Relaxed structures from a DFT study of interstitial F in Ge4Se3S (P-1)

They can include metastable forms and reference structures, such as a clean host or a free molecule. Learned potentials proposed many of the starting structures, and made any amorphous part.

A periodic cell (FGe32S8Se24, charge -1), relaxed in r2SCAN+rVV10:
65
Lattice="-11.7588 0.0165 -0.0215 3.5389 -2.9523 -10.8487 -3.7098 -11.5476 0.0072" pbc="T T T"
Ge -11.774 -13.364 -9.589
Ge -1.057 -7.707 -9.603
Ge -5.884 -13.475 -9.462
Ge -9.333 -10.448 -9.467
Ge -6.954 -7.568 -9.498
Ge 1.425 -4.818 -9.472
Ge -3.443 -10.711 -9.435
Ge -4.465 -4.834 -9.418
Se -2.505 -13.818 -9.28
Se -0.107 -10.843 -9.269
Se -3.548 -8.193 -9.279
Se -9.473 -7.909 -9.28
Se -1.084 -5.165 -9.309
Se -5.973 -10.953 -9.191
Se -8.355 -13.862 -9.134
Se -6.979 -5.069 -9.104
S -3.758 -5.427 -7.172
S -2.965 -10.995 -7.062
S -8.948 -10.7 -7.123
Se -0.672 -8 -7.05
S -10.078 -5.066 -7.127
Se -7.721 -2.054 -7.078
Se -6.469 -7.969 -7.024
Se -1.694 -2.328 -7.002
Ge -12.34 -10.548 -6.781
Ge -3.865 -7.749 -6.808
Ge -9.923 -7.452 -6.778
Ge -1.452 -4.91 -6.819
Ge 0.82 -1.874 -6.769
Ge -8.888 -13.242 -6.656
Ge -6.577 -10.483 -6.725
Ge -7.569 -4.598 -6.616
F -5.581 -3.793 -6.164
Ge -2.032 -6.957 -4.171
Ge -7.919 -6.915 -4.17
Ge -11.322 -3.955 -4.154
Ge -3.152 -1.162 -4.158
Ge -10.255 -9.737 -4.139
Ge -4.374 -9.749 -4.144
Ge -9.01 -1.151 -4.15
Se -11.273 -6.506 -3.855
Se -5.409 -6.469 -3.866
Ge -5.58 -3.88 -3.905
Se -10.198 -12.295 -3.82
Se -4.326 -12.291 -3.839
S -1.987 -9.368 -3.792
S -7.873 -9.338 -3.813
S -8.944 -3.558 -3.783
S -3.133 -3.564 -3.809
Se -4.902 -9.37 -1.654
Se -8.366 -6.438 -1.651
Se -2.493 -6.444 -1.678
Se -11.864 -3.58 -1.669
Se -9.446 -0.669 -1.653
Se -10.776 -9.358 -1.642
Se -3.577 -0.661 -1.645
Ge -2.64 -3.914 -1.458
Ge -13.297 -9.686 -1.434
Ge -7.424 -9.685 -1.427
Ge -4.992 -6.833 -1.383
Ge -8.53 -3.911 -1.358
Ge -10.855 -6.83 -1.341
Se -6.009 -3.572 -1.327
Ge -0.191 -1.071 -1.345
Ge -6.067 -1.031 -1.267

A periodic cell (FGe32S8Se24, charge +1), relaxed in r2SCAN+rVV10:
65
Lattice="-11.7588 0.0165 -0.0215 3.5389 -2.9523 -10.8487 -3.7098 -11.5476 0.0072" pbc="T T T"
Ge -11.765 -13.433 -9.461
Ge -5.902 -13.417 -9.455
Ge -1.095 -7.653 -9.496
Ge -6.981 -7.633 -9.497
Ge -3.466 -10.557 -9.412
Ge -4.533 -4.766 -9.375
Ge 1.349 -4.808 -9.373
Ge -9.294 -10.564 -9.323
Se -2.505 -13.814 -9.16
Se -5.985 -10.888 -9.169
Se -0.071 -10.913 -9.156
Se -9.476 -8.021 -9.173
Se -3.596 -8.025 -9.197
Se -7.054 -5.111 -9.172
Se -1.171 -5.124 -9.166
Se -8.396 -13.784 -9.144
S -3.003 -10.91 -7.034
Se -6.534 -7.966 -6.993
Se -0.674 -7.994 -6.986
S -9.981 -5.127 -7.014
S -4.083 -5.133 -7.01
Se -1.743 -2.208 -6.962
S -8.859 -10.896 -6.904
Se -7.615 -2.228 -6.915
Ge -2.949 -13.318 -6.695
Ge -6.443 -10.494 -6.667
Ge -0.623 -10.53 -6.716
Ge -4.013 -7.55 -6.7
Ge -9.928 -7.535 -6.701
Ge -7.588 -4.786 -6.673
Ge -1.701 -4.753 -6.675
Ge -5.074 -1.803 -6.638
Ge -10.01 -9.877 -4.444
Ge -8.843 -1.35 -4.432
Ge -4.509 -9.732 -4.051
Ge -7.897 -6.955 -4.148
Ge -2.075 -6.784 -4.054
Ge -5.448 -3.953 -4.111
Ge -11.325 -3.938 -4.124
Ge -3.139 -1.143 -4.097
S -2.042 -9.286 -3.886
Se -10.094 -12.361 -3.821
Se -4.329 -12.238 -3.787
S -7.723 -9.386 -3.825
Se -11.328 -6.466 -3.8
Se -5.408 -6.5 -3.798
S -8.907 -3.689 -3.826
S -3.068 -3.554 -3.77
Ge -12.87 -10.023 -2.028
Se -10.643 -9.383 -1.735
Se -9.404 -0.762 -1.703
Se -4.906 -9.343 -1.562
Se -8.386 -6.476 -1.619
Se -2.508 -6.397 -1.577
Se -5.964 -3.619 -1.604
Se -11.862 -3.53 -1.622
Se -3.533 -0.679 -1.582
Ge -7.407 -9.688 -1.408
Ge -8.484 -3.944 -1.425
Ge -2.64 -3.873 -1.389
Ge -10.886 -6.828 -1.303
Ge -5.007 -6.794 -1.287
Ge -6.025 -1.093 -1.261
Ge -0.204 -1.021 -1.297
F -13.728 -9.23 -0.677

A periodic cell (FGe32S8Se24, atomic moments summing to 0.6 μB), relaxed in r2SCAN+rVV10:
65
Lattice="-11.7588 0.0165 -0.0215 3.5389 -2.9523 -10.8487 -3.7098 -11.5476 0.0072" pbc="T T T"
Ge -11.733 -13.443 -9.48
Ge -5.894 -13.417 -9.461
Ge -1.081 -7.655 -9.512
Ge -6.973 -7.639 -9.503
Ge -9.297 -10.578 -9.39
Ge -3.456 -10.557 -9.416
Ge 1.354 -4.796 -9.381
Ge -4.531 -4.748 -9.39
Se -8.396 -13.767 -9.169
Se -2.489 -13.812 -9.171
Se -5.971 -10.892 -9.165
Se -0.06 -10.931 -9.173
Se -9.461 -8.023 -9.2
Se -3.581 -8.019 -9.2
Se -7.05 -5.113 -9.164
Se -1.164 -5.132 -9.18
S -2.988 -10.922 -7.05
S -8.875 -10.908 -6.982
Se -6.535 -7.961 -6.997
Se -0.658 -7.981 -7.01
S -9.965 -5.149 -7.025
S -4.075 -5.129 -7.025
Se -1.734 -2.189 -6.965
Se -7.624 -2.207 -6.944
Ge -2.925 -13.323 -6.687
Ge -6.479 -10.497 -6.668
Ge -0.61 -10.522 -6.7
Ge -9.906 -7.562 -6.705
Ge -4.015 -7.539 -6.708
Ge -7.583 -4.754 -6.672
Ge -1.69 -4.737 -6.691
Ge -8.81 -13.328 -6.648
Ge -10.102 -9.784 -4.181
Ge -8.933 -1.287 -4.172
Ge -4.544 -9.693 -4.068
Ge -7.911 -6.939 -4.135
Ge -2.141 -6.731 -4.099
Ge -11.337 -3.99 -4.124
Ge -5.454 -3.935 -4.102
Ge -3.099 -1.127 -4.072
S -2.2 -9.131 -4.007
Se -10.129 -12.324 -3.798
Se -4.286 -12.229 -3.771
S -7.765 -9.365 -3.806
Se -11.345 -6.514 -3.814
Se -5.41 -6.489 -3.803
S -8.919 -3.673 -3.809
S -3.076 -3.54 -3.748
Ge -12.819 -10.115 -2.212
Se -10.549 -9.361 -1.6
Se -4.895 -9.337 -1.57
Se -8.368 -6.497 -1.619
Se -2.507 -6.41 -1.598
Se -11.878 -3.586 -1.632
Se -5.978 -3.593 -1.601
Se -3.524 -0.669 -1.572
Se -9.39 -0.95 -1.549
Ge -7.405 -9.675 -1.398
Ge -8.504 -3.949 -1.428
Ge -2.646 -3.901 -1.369
Ge -10.859 -6.851 -1.302
Ge -4.996 -6.813 -1.284
Ge -6.011 -1.072 -1.275
Ge -0.158 -1.087 -1.264
F -13.67 -9.336 -0.851

A periodic cell (FGe32S8Se24, charge +1), relaxed in r2SCAN+rVV10:
65
Lattice="-11.7588 0.0165 -0.0215 3.5389 -2.9523 -10.8487 -3.7098 -11.5476 0.0072" pbc="T T T"
F -0.499 -8.065 -10.216
Ge -11.715 -13.487 -9.577
Ge -5.868 -13.411 -9.567
Ge -6.924 -7.666 -9.572
Ge -9.256 -10.608 -9.471
Ge -3.356 -10.631 -9.443
Ge 1.421 -4.878 -9.426
Ge -4.516 -4.778 -9.446
Se -8.361 -13.791 -9.259
Se -0.029 -10.974 -9.26
Se -9.394 -8.061 -9.293
Se -7.031 -5.139 -9.278
Se -2.47 -13.894 -9.235
Se -5.889 -10.888 -9.238
Se -3.642 -8.062 -9.167
Se -1.162 -5.064 -9.104
Ge -1.436 -7.376 -8.884
S -2.902 -10.999 -7.082
S -8.83 -10.938 -7.093
S -9.883 -5.206 -7.086
Se -7.587 -2.234 -7.068
Se -6.582 -7.982 -7.034
S -4.163 -5.062 -7.012
Se -1.744 -2.144 -7.035
Se -0.526 -8.106 -6.855
Ge -12.28 -10.707 -6.804
Ge -9.689 -7.595 -6.788
Ge -7.501 -4.771 -6.771
Ge -8.782 -13.346 -6.743
Ge -6.46 -10.532 -6.728
Ge 0.802 -1.858 -6.733
Ge -4.174 -7.429 -6.406
Ge -1.828 -4.601 -6.442
Ge -7.935 -6.965 -4.174
Ge -11.303 -3.983 -4.161
Ge -5.455 -3.949 -4.208
Ge -8.985 -1.168 -4.176
Ge -3.098 -1.135 -4.197
Ge -10.238 -9.752 -4.138
Ge -4.312 -9.765 -4.15
Ge -2.018 -6.948 -4.081
Se -10.178 -12.29 -3.872
Se -4.282 -12.298 -3.873
Se -5.397 -6.513 -3.935
S -8.921 -3.582 -3.85
S -3.042 -3.572 -3.919
S -7.849 -9.367 -3.824
S -1.943 -9.361 -3.786
Se -11.264 -6.518 -3.849
Se -4.857 -9.399 -1.683
Se -8.309 -6.469 -1.677
Se -11.823 -3.588 -1.697
Se -5.928 -3.623 -1.702
Se -9.422 -0.696 -1.68
Se -3.541 -0.717 -1.68
Se -10.732 -9.374 -1.649
Se -2.465 -6.465 -1.638
Ge -7.378 -9.731 -1.46
Ge -8.448 -3.932 -1.484
Ge -2.598 -3.916 -1.505
Ge -13.257 -9.712 -1.435
Ge -4.966 -6.872 -1.394
Ge -6.035 -1.101 -1.387
Ge -0.16 -1.079 -1.371
Ge -10.807 -6.845 -1.345

A periodic cell (FGe32S8Se24, charge +1), relaxed in r2SCAN+rVV10:
65
Lattice="-11.7588 0.0165 -0.0215 3.5389 -2.9523 -10.8487 -3.7098 -11.5476 0.0072" pbc="T T T"
Ge -11.759 -13.441 -9.582
Ge -5.883 -13.434 -9.555
Ge -6.945 -7.623 -9.576
Ge -9.319 -10.536 -9.52
Ge -1.075 -7.668 -9.51
Ge -4.533 -4.776 -9.478
Ge 1.327 -4.779 -9.473
Ge -3.439 -10.578 -9.437
Se -8.38 -13.791 -9.309
Se -2.511 -13.797 -9.266
Se -0.089 -10.914 -9.28
Se -9.456 -7.992 -9.303
Se -3.57 -8.043 -9.263
Se -7.054 -5.108 -9.299
Se -1.185 -5.138 -9.269
Se -5.953 -10.91 -9.249
S -8.893 -10.85 -7.151
S -2.981 -10.944 -7.075
Se -6.527 -7.963 -7.065
S -10.001 -5.115 -7.13
S -4.083 -5.149 -7.109
Se -7.622 -2.192 -7.1
Se -1.747 -2.239 -7.057
Se -0.656 -7.995 -7.017
Ge -2.931 -13.372 -6.759
Ge -8.802 -13.272 -6.809
Ge -0.6 -10.551 -6.762
Ge -6.515 -10.496 -6.774
Ge -9.908 -7.51 -6.781
Ge -4.01 -7.548 -6.781
Ge -7.595 -4.751 -6.801
Ge -1.697 -4.775 -6.791
F -5.947 -3.517 -4.868
Ge -4.336 -9.798 -4.192
Ge -10.274 -9.686 -4.179
Ge -1.992 -6.993 -4.224
Ge -7.983 -6.88 -4.164
Ge 0.445 -4.002 -4.204
Ge -9.016 -1.131 -4.221
Ge -3.16 -1.136 -4.19
Se -4.35 -12.331 -3.864
Se -10.212 -12.219 -3.895
Se -11.239 -6.526 -3.904
S -8.947 -3.56 -3.879
S -1.957 -9.393 -3.845
S -7.873 -9.28 -3.84
Se -5.369 -6.569 -3.793
S -2.984 -3.596 -3.72
Ge -5.092 -4.262 -3.521
Se -10.771 -9.357 -1.683
Se -4.863 -9.431 -1.684
Se -8.356 -6.416 -1.662
Se -11.764 -3.617 -1.694
Se -9.451 -0.69 -1.714
Se -3.597 -0.631 -1.695
Se -2.38 -6.553 -1.647
Ge -13.295 -9.708 -1.467
Ge -7.407 -9.651 -1.461
Ge -8.621 -3.905 -1.507
Se -6.035 -3.503 -1.513
Ge -10.857 -6.83 -1.373
Ge -6.088 -0.891 -1.412
Ge -0.172 -1.092 -1.344
Ge -2.427 -4.07 -1.167
Ge -4.837 -6.981 -1.142

A periodic cell (FGe32S8Se24, atomic moments summing to 0.6 μB), relaxed in r2SCAN+rVV10:
65
Lattice="-11.7588 0.0165 -0.0215 3.5389 -2.9523 -10.8487 -3.7098 -11.5476 0.0072" pbc="T T T"
Ge -11.67 -13.623 -9.51
Ge -5.865 -13.417 -9.524
Ge -3.549 -10.503 -9.498
Ge -6.956 -7.681 -9.487
Ge -1.115 -7.54 -9.499
Se 0.117 -11.112 -9.414
Ge -9.16 -10.596 -9.399
Ge -4.496 -4.799 -9.419
Ge 1.376 -4.782 -9.4
Se -8.353 -13.805 -9.198
Se -2.432 -13.812 -9.179
Se -6.021 -10.875 -9.236
Se -9.456 -8.065 -9.191
Se -3.611 -7.974 -9.175
Se -7.01 -5.154 -9.204
Se -1.173 -5.039 -9.212
Ge -1.032 -10.124 -7.454
S -8.839 -10.946 -7.025
S -3.194 -10.943 -7.04
Se -6.54 -7.998 -6.972
S -9.889 -5.129 -7.048
S -4.067 -5.123 -7.027
Se -7.562 -2.257 -7.016
Se -1.727 -2.178 -7.009
Se -0.638 -7.715 -6.917
Ge -8.766 -13.354 -6.685
Ge -2.931 -13.327 -6.666
Ge -6.456 -10.548 -6.704
Ge -9.847 -7.519 -6.678
Ge -4.041 -7.525 -6.652
Ge -7.495 -4.77 -6.707
Ge -1.678 -4.724 -6.71
F -11.928 -10.881 -6.113
Ge -10.214 -9.721 -4.133
Ge -4.358 -9.718 -4.098
Ge -7.877 -6.953 -4.108
Ge -2.029 -6.928 -4.088
Ge -11.29 -3.977 -4.118
Ge -5.437 -3.962 -4.1
Ge -9.001 -1.189 -4.136
Ge -3.112 -1.139 -4.116
Se -10.184 -12.279 -3.833
Se -4.304 -12.264 -3.813
S -7.811 -9.355 -3.769
S -1.972 -9.335 -3.78
Se -11.256 -6.502 -3.798
Se -5.367 -6.505 -3.811
S -8.908 -3.611 -3.76
S -3.055 -3.554 -3.774
Se -10.753 -9.369 -1.623
Se -4.859 -9.373 -1.616
Se -8.325 -6.481 -1.597
Se -2.447 -6.45 -1.598
Se -11.831 -3.573 -1.631
Se -5.942 -3.587 -1.603
Se -9.417 -0.684 -1.62
Se -3.541 -0.694 -1.613
Ge -13.271 -9.699 -1.437
Ge -7.375 -9.711 -1.403
Ge -8.463 -3.944 -1.39
Ge -2.587 -3.919 -1.407
Ge -10.83 -6.854 -1.289
Ge -4.939 -6.845 -1.299
Ge -0.149 -1.065 -1.315
Ge -6.049 -1.048 -1.341

A periodic cell (FGe32S8Se24, atomic moments summing to 0.7 μB), relaxed in r2SCAN+rVV10:
65
Lattice="-11.7588 0.0165 -0.0215 3.5389 -2.9523 -10.8487 -3.7098 -11.5476 0.0072" pbc="T T T"
Ge -11.713 -13.459 -9.47
Ge -6.962 -7.665 -9.475
Ge -1.06 -7.682 -9.477
Ge -5.889 -13.446 -9.426
Ge -9.275 -10.608 -9.367
Ge -3.425 -10.601 -9.396
Ge -4.515 -4.787 -9.352
Ge 1.379 -4.824 -9.361
Se -0.038 -10.951 -9.158
Se -5.943 -10.916 -9.152
Se -9.446 -8.054 -9.171
Se -3.563 -8.061 -9.18
Se -1.14 -5.156 -9.158
Se -8.383 -13.811 -9.117
Se -2.478 -13.847 -9.147
Se -7.031 -5.14 -9.146
S -8.854 -10.92 -6.957
S -2.97 -10.941 -7.03
Se -6.531 -8.009 -6.975
Se -0.646 -8.012 -6.98
S -9.949 -5.163 -7.002
S -4.063 -5.159 -6.99
Se -7.614 -2.239 -6.927
Se -1.722 -2.232 -6.938
Ge -2.91 -13.347 -6.665
Ge -12.348 -10.535 -6.698
Ge -6.464 -10.547 -6.659
Ge -9.891 -7.571 -6.679
Ge -4.009 -7.573 -6.693
Ge -7.56 -4.779 -6.655
Ge -1.672 -4.779 -6.668
Ge -8.807 -13.332 -6.609
Ge -10.129 -9.769 -4.1
Ge -4.55 -9.711 -4.052
Ge -7.906 -6.958 -4.101
Ge -2.131 -6.748 -4.092
Ge -11.325 -3.995 -4.099
Ge -5.443 -3.959 -4.084
Ge -8.942 -1.296 -4.115
Ge -3.089 -1.159 -4.063
S -2.204 -9.153 -3.98
Se -10.132 -12.315 -3.765
Se -4.274 -12.25 -3.751
S -7.786 -9.381 -3.769
Se -11.33 -6.526 -3.787
Se -5.398 -6.508 -3.775
S -8.908 -3.682 -3.778
S -3.062 -3.569 -3.728
Ge -12.823 -10.12 -2.146
Se -4.905 -9.361 -1.55
Se -8.356 -6.49 -1.597
Se -2.51 -6.428 -1.589
Se -11.879 -3.606 -1.606
Se -5.966 -3.613 -1.581
Se -3.523 -0.675 -1.56
Se -10.547 -9.363 -1.53
Se -9.378 -0.972 -1.506
Ge -7.409 -9.688 -1.363
Ge -8.488 -3.948 -1.391
Ge -10.848 -6.838 -1.269
Ge -4.995 -6.837 -1.257
Ge -2.643 -3.918 -1.342
Ge -6.007 -1.093 -1.253
Ge -0.156 -1.11 -1.244
F -13.686 -9.365 -0.778

A periodic cell (FGe32S8Se24, charge -1), relaxed in r2SCAN+rVV10:
65
Lattice="-11.7588 0.0165 -0.0215 3.5389 -2.9523 -10.8487 -3.7098 -11.5476 0.0072" pbc="T T T"
F -9.864 -12.393 -10.316
Ge -11.783 -13.269 -9.641
Ge -9.411 -10.412 -9.532
Ge -1.065 -7.698 -9.536
Ge -7.06 -7.605 -9.507
Ge -5.711 -13.586 -9.415
Ge -3.414 -10.683 -9.406
Ge 1.364 -4.712 -9.392
Se -3.568 -8.13 -9.253
Ge -4.416 -4.977 -9.329
Se -5.937 -11.026 -9.248
Se -6.988 -5.107 -9.176
Se -1.162 -5.135 -9.234
Se -2.599 -13.733 -9.144
Se -0.189 -10.76 -9.144
Se -9.551 -7.783 -9.142
Se -4.438 -2.525 -9.105
S -8.862 -10.979 -7.149
Se -7.562 -2.137 -7.109
S -3.058 -10.912 -7.01
Se -6.544 -8.06 -7.032
Se -0.702 -7.898 -7.008
S -4.013 -5.315 -6.979
S -9.982 -4.966 -7.018
Se -1.7 -2.291 -6.912
Ge -6.504 -10.601 -6.796
Ge -4.002 -7.727 -6.763
Ge -8.777 -13.357 -6.72
Ge -2.911 -13.345 -6.654
Ge -9.94 -7.389 -6.672
Ge -1.627 -4.862 -6.715
Ge -7.569 -4.639 -6.715
Ge -0.684 -10.444 -6.596
Ge -4.349 -9.794 -4.277
Ge -2.012 -6.952 -4.257
Ge -3.089 -1.203 -4.156
Ge -10.267 -9.69 -4.103
S -1.955 -9.382 -4.148
Ge -7.922 -6.916 -4.118
Ge -5.435 -3.992 -4.146
Ge 0.433 -3.949 -4.126
Ge -9.014 -1.107 -4.099
Se -11.268 -6.485 -3.869
Se -4.281 -12.315 -3.813
Se -10.2 -12.226 -3.825
S -7.877 -9.322 -3.788
Se -5.405 -6.518 -3.805
S -3.052 -3.619 -3.781
S -8.945 -3.536 -3.816
Ge -13.396 -9.615 -1.679
Se -4.845 -9.399 -1.693
Se -2.441 -6.534 -1.676
Se -5.989 -3.566 -1.664
Se -3.548 -0.691 -1.652
Se -10.832 -9.326 -1.633
Se -8.375 -6.413 -1.63
Se -11.843 -3.586 -1.637
Se -9.424 -0.644 -1.603
Ge -7.369 -9.709 -1.428
Ge -2.598 -3.987 -1.412
Ge -8.512 -3.873 -1.441
Ge -4.931 -6.895 -1.301
Ge -10.881 -6.801 -1.335
Ge -0.159 -1.06 -1.284
Ge -6.05 -1.044 -1.333

A periodic cell (FGe32S8Se24, charge -1), relaxed in r2SCAN+rVV10:
65
Lattice="-11.7588 0.0165 -0.0215 3.5389 -2.9523 -10.8487 -3.7098 -11.5476 0.0072" pbc="T T T"
F -4.4 -6.08 -10.371
Ge -11.78 -13.427 -9.541
Ge -6.1 -13.317 -9.51
Ge -0.978 -7.765 -9.483
Ge -6.887 -7.475 -9.516
Ge -3.345 -10.719 -9.353
Ge -9.224 -10.54 -9.411
Ge 1.395 -4.869 -9.419
Ge -4.378 -4.533 -9.313
Se -2.532 -13.86 -9.247
Se -8.61 -13.29 -9.2
Se -0.025 -10.9 -9.24
Se -5.9 -10.83 -9.162
Se -9.378 -7.866 -9.212
Se -1.131 -5.233 -9.232
Se -3.413 -8.262 -9.119
Se -6.939 -4.961 -9.148
S -9.95 -5.075 -7.059
S -2.932 -11.048 -7.002
S -8.898 -10.66 -6.981
Se -0.549 -8.032 -6.986
Se -6.431 -7.918 -7.011
S -3.961 -5.304 -6.989
Se -1.813 -2.269 -7.047
Se -7.694 -2.104 -7.021
Ge -12.289 -10.587 -6.763
Ge 0.744 -1.913 -6.768
Ge -8.882 -13.101 -6.704
Ge -6.482 -10.423 -6.681
Ge -3.907 -7.677 -6.663
Ge -9.801 -7.502 -6.739
Ge -1.62 -4.805 -6.743
Ge -7.578 -4.644 -6.674
Ge -5.431 -3.967 -4.191
Ge 0.407 -3.985 -4.197
Ge -9.013 -1.139 -4.209
Ge -4.377 -9.751 -4.123
Ge -10.255 -9.715 -4.147
Ge -7.909 -6.919 -4.121
Ge -2.012 -6.947 -4.124
Ge -3.123 -1.154 -4.144
S -8.961 -3.558 -4.041
Se -10.203 -12.257 -3.862
Se -4.322 -12.284 -3.813
S -1.991 -9.363 -3.781
S -7.866 -9.34 -3.801
Se -11.253 -6.502 -3.839
Se -5.383 -6.502 -3.832
S -3.056 -3.56 -3.804
Se -11.832 -3.576 -1.676
Se -6.017 -3.595 -1.74
Se -9.425 -0.715 -1.656
Se -10.772 -9.345 -1.645
Se -4.908 -9.347 -1.634
Se -8.321 -6.477 -1.618
Se -2.453 -6.455 -1.632
Ge -8.576 -3.893 -1.603
Se -3.579 -0.686 -1.646
Ge -13.291 -9.719 -1.442
Ge -7.43 -9.689 -1.426
Ge -2.593 -3.92 -1.434
Ge -6.071 -1.085 -1.353
Ge -10.819 -6.814 -1.317
Ge -4.961 -6.814 -1.324
Ge -0.164 -1.086 -1.308

A periodic cell (FGe72S18Se54, charge -1), relaxed in r2SCAN+rVV10:
145
Lattice="7.2487 8.5952 -10.8559 7.1351 8.7137 10.8612 10.3895 -8.62 10.8881" pbc="T T T"
Ge 7.893 6.88 -6.618
Ge 10.27 9.744 -6.64
F 9.873 7.678 -6.178
Ge 7.561 4.646 -4.111
Ge 12.332 10.399 -4.11
Se 10.077 5.082 -3.865
Ge 9.911 7.668 -3.875
Se 4.225 5.041 -3.845
S 12.356 7.979 -3.796
Se 9.028 10.781 -3.818
Se 4.723 2.167 -1.621
Se 10.593 2.174 -1.635
Se 7.132 5.071 -1.595
Se 12.988 5.08 -1.643
Se 11.928 10.842 -1.59
Ge 12.836 7.627 -1.457
Ge 2.199 1.839 -1.419
Ge 8.071 1.844 -1.43
Ge 13.949 1.828 -1.429
Ge 10.474 4.718 -1.383
Ge 11.785 13.383 -1.416
Ge 4.624 4.698 -1.334
Ge 6.972 7.604 -1.342
Se 9.504 7.942 -1.299
Ge 9.423 10.486 -1.272
Ge 6.054 1.017 1.399
Ge 11.957 1.051 1.361
Ge 17.799 1.071 1.351
Ge 10.846 6.845 1.373
Ge 16.734 6.814 1.363
Ge 15.687 12.621 1.414
Ge 8.484 3.883 1.47
Ge 14.383 3.909 1.452
Ge 13.318 9.712 1.47
Se 9.457 0.653 1.626
Se 15.283 0.692 1.601
Se 11.856 3.583 1.648
Se 17.713 3.614 1.612
Se 14.225 6.454 1.635
Se 16.668 9.344 1.631
Se 3.566 0.622 1.728
Se 5.955 3.555 1.666
Se 8.344 6.425 1.701
Se 10.794 9.384 1.709
Se 13.171 12.257 1.656
Se 15.625 15.139 1.762
S 4.474 -2.497 3.672
S 10.069 -2.245 3.781
S 15.751 -2.181 3.784
S 8.94 3.515 3.825
S 14.836 3.537 3.812
S 7.868 9.322 3.824
S 13.768 9.332 3.825
Se 6.513 0.61 3.866
Se 12.366 0.688 3.853
Se 18.106 0.814 3.859
Se 5.385 6.506 3.853
Se 11.278 6.471 3.884
Se 17.173 6.478 3.854
Se 16.167 12.239 3.878
Se 10.173 12.268 3.853
Ge 6.748 -1.983 4.025
Ge 12.463 -1.867 4.101
Ge 9.015 1.079 4.122
Ge 14.898 1.103 4.102
Ge 11.327 3.913 4.138
Ge 17.227 3.919 4.115
Ge 5.341 3.952 4.134
Ge 13.806 6.9 4.13
Ge 16.162 9.696 4.128
Ge 12.686 12.783 4.129
Ge 7.91 6.893 4.174
Ge 10.251 9.721 4.183
Ge 6.195 -3.982 6.729
Ge 12.089 -3.995 6.744
Ge 8.661 -1.014 6.738
Ge 10.997 1.784 6.722
Ge 7.573 4.76 6.741
Ge 13.463 4.759 6.726
Ge 9.909 7.571 6.748
Ge 15.792 7.569 6.736
Ge 12.38 10.548 6.742
Ge 18.253 10.537 6.736
Ge 14.58 -1.023 6.756
Ge 16.892 1.765 6.767
Ge 19.355 4.724 6.753
Se 8.721 -3.571 7.01
Se 7.627 2.205 7.002
Se 13.522 2.205 7.013
Se 12.435 7.992 7.014
Se 18.318 7.983 7.005
S 11.05 -0.642 7.057
S 16.966 -0.65 7.135
S 9.961 5.142 7.059
S 15.846 5.139 7.069
S 21.738 5.114 7.094
S 14.762 10.921 7.065
S 20.644 10.903 7.065
Se 9.23 -6.443 9.229
Se 11.639 -3.541 9.229
Se 8.132 -0.659 9.224
Se 14.015 -0.672 9.233
Se 10.553 2.232 9.209
Se 7.065 5.106 9.242
Se 12.937 5.109 9.214
Se 18.822 5.1 9.238
Se 9.479 8.009 9.246
Se 15.356 8.016 9.226
Se 21.231 8.001 9.233
Se 16.442 2.23 9.252
Ge 11.484 -0.997 9.424
Ge 10.411 4.777 9.425
Ge 16.298 4.775 9.432
Ge 9.13 -3.907 9.51
Ge 8.043 1.873 9.502
Ge 13.928 1.86 9.511
Ge 6.969 7.639 9.523
Ge 12.845 7.644 9.514
Ge 18.72 7.639 9.507
Ge 15.383 -1.8 12.226
Ge 11.959 0.992 12.248
Ge 14.373 3.917 12.177
Ge 20.182 3.978 12.229
Ge 13.007 -4.666 12.299
Ge 17.838 1.041 12.339
Ge 10.89 6.814 12.276
Ge 16.827 6.826 12.257
Ge 22.578 6.844 12.305
Se 12.858 -2.121 12.441
Se 11.851 3.519 12.388
Se 14.321 6.464 12.396
Se 15.306 0.727 12.506
Se 17.678 3.587 12.494
Se 20.049 6.517 12.459
S 13.373 -4.89 14.642
S 12.386 0.686 14.633
Se 14.719 3.628 14.704
Ge 12.457 -1.751 14.944
Ge 11.519 3.881 14.876
Ge 14.754 1.069 14.991
Ge 17.253 4.057 14.981
Ge 14.427 -1.055 17.602
Ge 16.895 1.917 17.603
Se 16.952 -0.636 17.902
S 19.279 2.292 17.953
